Relaxed crystal structures

BaAl2Ge2 (Pnma), relaxed in PBE:
{"group": "Pnma", "cell": {"a": 10.259, "b": 4.32, "c": 11.055}, "sites": [["Ba", "4c", 0.2483, 0.25, 0.1752], ["Al", "4c", 0.0424, 0.25, 0.882], ["Al", "4c", 0.0998, 0.25, 0.4533], ["Ge", "4c", 0.3535, 0.25, 0.4595], ["Ge", "4c", 0.4746, 0.25, 0.8427]]}

Li2BaGe (Pmmn), relaxed in PBE:
{"group": "Pmmn", "origin": 2, "cell": {"a": 4.701, "b": 6.7, "c": 6.425}, "sites": [["Ba", "2b", 0.25, 0.75, 0.4065], ["Ge", "2a", 0.25, 0.25, 0.1971], ["Li", "4e", 0.25, 0.5468, 0.9108]]}

Li2BaMg2Ge2 (R-3m), relaxed in PBE:
{"group": "R-3m", "cell": {"a": 4.612, "c": 26.287}, "sites": [["Ba", "3a", 0, 0, 0], ["Ge", "6c", 0, 0, 0.2434], ["Mg", "6c", 0, 0, 0.1362], ["Li", "6c", 0, 0, 0.4308]]}

Na2BaMg2Ge2 (R-3m), relaxed in PBE:
{"group": "R-3m", "cell": {"a": 4.99, "c": 25.963}, "sites": [["Ba", "3a", 0, 0, 0], ["Ge", "6c", 0, 0, 0.2455], ["Mg", "6c", 0, 0, 0.1394], ["Na", "6c", 0, 0, 0.4273]]}

BaSrMg2Ge2 (Pmn21), relaxed in PBE:
{"group": "Pmn2_1", "cell": {"a": 4.721, "b": 8.047, "c": 8.728}, "sites": [["Ba", "2a", 0, 0.7613, 0.686], ["Sr", "2a", 0, 0.2667, 0.8196], ["Mg", "2a", 0, 0.8953, 0.0688], ["Mg", "2a", 0, 0.3854, 0.4439], ["Ge", "2a", 0, 0.0308, 0.3941], ["Ge", "2a", 0, 0.5409, 0.111]]}

BaCdGe (Pnma), relaxed in PBE:
{"group": "Pnma", "cell": {"a": 8.287, "b": 4.968, "c": 8.416}, "sites": [["Ba", "4c", 0.0092, 0.25, 0.6981], ["Cd", "4c", 0.1699, 0.25, 0.0814], ["Ge", "4c", 0.3048, 0.25, 0.4034]]}

BaMgGe (Pnma), relaxed in PBE:
{"group": "Pnma", "cell": {"a": 8.233, "b": 4.805, "c": 8.755}, "sites": [["Ba", "4c", 0.0136, 0.25, 0.1823], ["Mg", "4c", 0.1408, 0.25, 0.5638], ["Ge", "4c", 0.2935, 0.25, 0.8926]]}

Ba2MgCdGe2 (Pmc21), relaxed in PBE:
{"group": "Pmc2_1", "cell": {"a": 4.838, "b": 8.683, "c": 8.23}, "sites": [["Ba", "2a", 0, 0.4357, 0.011], ["Ba", "2b", 0.5, 0.0629, 0.9882], ["Mg", "2a", 0, 0.8172, 0.1433], ["Cd", "2b", 0.5, 0.6804, 0.8452], ["Ge", "2a", 0, 0.1406, 0.2939], ["Ge", "2b", 0.5, 0.3521, 0.7055]]}

BaSr2Mg3Ge3 (P21/m), relaxed in PBE:
{"group": "P2_1/m", "cell": {"a": 12.144, "b": 4.647, "c": 8.886, "beta": 101.04}, "sites": [["Ba", "2e", 0.1449, 0.25, 0.5854], ["Sr", "2e", 0.8145, 0.25, 0.7693], ["Sr", "2e", 0.4859, 0.25, 0.8138], ["Mg", "2e", 0.7378, 0.25, 0.1189], ["Mg", "2e", 0.0852, 0.25, 0.9599], ["Mg", "2e", 0.4098, 0.25, 0.418], ["Ge", "2e", 0.6483, 0.25, 0.4299], ["Ge", "2e", 0.9774, 0.25, 0.2168], ["Ge", "2e", 0.3216, 0.25, 0.0663]]}

Ba3CaMg2Ge3 (P21/m), relaxed in PBE:
{"group": "P2_1/m", "cell": {"a": 12.775, "b": 4.822, "c": 9.16, "beta": 101.04}, "sites": [["Ba", "2e", 0.1441, 0.25, 0.6032], ["Ba", "2e", 0.8257, 0.25, 0.766], ["Ba", "2e", 0.4761, 0.25, 0.828], ["Mg", "2e", 0.7442, 0.25, 0.1184], ["Mg", "2e", 0.0849, 0.25, 0.9633], ["Ca", "2e", 0.4018, 0.25, 0.4057], ["Ge", "2e", 0.6533, 0.25, 0.4136], ["Ge", "2e", 0.9732, 0.25, 0.2103], ["Ge", "2e", 0.3078, 0.25, 0.0583]]}
